Relaxed point defects in WMn2P12 (C2/c)

Each is one defect in a periodic cell, named by the atoms that it adds and removes. Nearby atoms may have rearranged, and its site needn't be the most stable one. Unless it was free, the lattice is the bulk crystal's, which may come from another functional.

P in place of one Mn atom (Mn11P73W6, charge +2), loosely relaxed in r2SCAN:
90
Lattice="-4.6213 0 9.4954 -7.9883 8.5736 -0.0001 -7.9883 -8.5736 -0.0001" pbc="T T T"
P -6.148 -3.141 0.041
P -14.292 -0.473 0.001
P -6.144 2.559 0.029
Mn -5.305 -1.091 0.436
Mn -5.314 4.646 0.432
P -13.63 1.714 0.454
P -8.927 -5.433 0.739
P -12.679 -1.83 0.7
P -8.792 0.243 0.703
P -4.714 1.02 0.712
P -8.889 5.938 0.709
P -4.667 -4.595 0.762
P -11.523 1.021 1.414
P -11.603 -4.691 1.565
P -7.786 -3.637 1.586
P -3.598 -1.825 1.569
P -15.824 -0.852 1.617
P -7.751 2.05 1.586
P -6.656 -0.998 2.299
P -6.656 4.702 2.291
W -9.157 -7.456 2.387
W -9.139 -1.728 2.369
P -11.636 -0.948 2.432
P -14.815 1.841 2.398
W -9.13 3.978 2.371
P -3.664 1.878 2.467
P -11.588 4.753 2.502
P -10.522 2.07 3.124
P -6.695 -4.661 3.195
P -10.511 -3.653 3.175
P -14.681 -1.87 3.195
P -2.532 -0.799 3.192
P -6.681 1.013 3.199
P -5.594 -1.834 4.042
P -9.432 0.257 4.025
P -13.551 0.994 4
P -5.587 3.873 4.042
P -9.443 -5.457 4.067
P -9.429 5.977 4.056
Mn -12.963 -1.086 4.283
Mn -4.975 1.772 4.332
Mn -12.971 4.635 4.31
P -12.133 -3.149 4.71
P -4.15 -0.29 4.727
P -12.124 2.567 4.684
P -8.468 -2.566 4.796
P -16.445 0.293 4.82
P -8.466 3.162 4.774
Mn -7.626 -4.644 5.193
Mn -15.613 -1.768 5.184
Mn -7.636 1.092 5.174
P -11.159 -0.252 5.436
P -14.985 1.836 5.441
P -11.165 -5.966 5.477
P -15.009 -3.864 5.452
P -7.024 -1.011 5.465
P -11.17 5.467 5.456
P -10.084 -2.054 6.332
P -13.88 -1.006 6.281
P -5.945 1.865 6.296
P -10.082 3.673 6.324
P -13.899 4.709 6.305
P -18.052 0.828 6.399
P -16.956 -1.856 7.031
P -8.969 0.987 7.031
P -8.968 -4.756 7.089
W -11.457 -3.992 7.148
W -11.435 1.743 7.1
P -13.963 -4.699 7.201
P -5.957 -1.853 7.205
P -13.868 1 7.158
W -11.469 7.466 7.151
P -12.822 -2.047 7.91
P -9.004 -1.014 7.943
P -4.892 0.804 7.917
P -12.8 3.664 7.897
P -9.013 4.721 7.938
P -16.871 1.803 8.001
P -11.939 -5.904 8.743
P -15.869 -0.995 8.762
P -11.707 -0.256 8.784
P -7.918 1.851 8.782
P -15.858 4.697 8.79
P -11.74 5.453 8.792
Mn -15.124 1.071 9.016
Mn -15.296 -4.613 9.069
Mn -7.292 -1.771 9.068
P -14.403 3.143 9.45
P -14.461 -2.551 9.456
P -6.49 0.304 9.468
